Relaxed crystal structures

MgO (Fm-3m), relaxed in PBE0:
{"group": "Fm-3m", "cell": {"a": 4.202}, "sites": [["Mg", "4a", 0, 0, 0], ["O", "4b", 0.5, 0.5, 0.5]]}
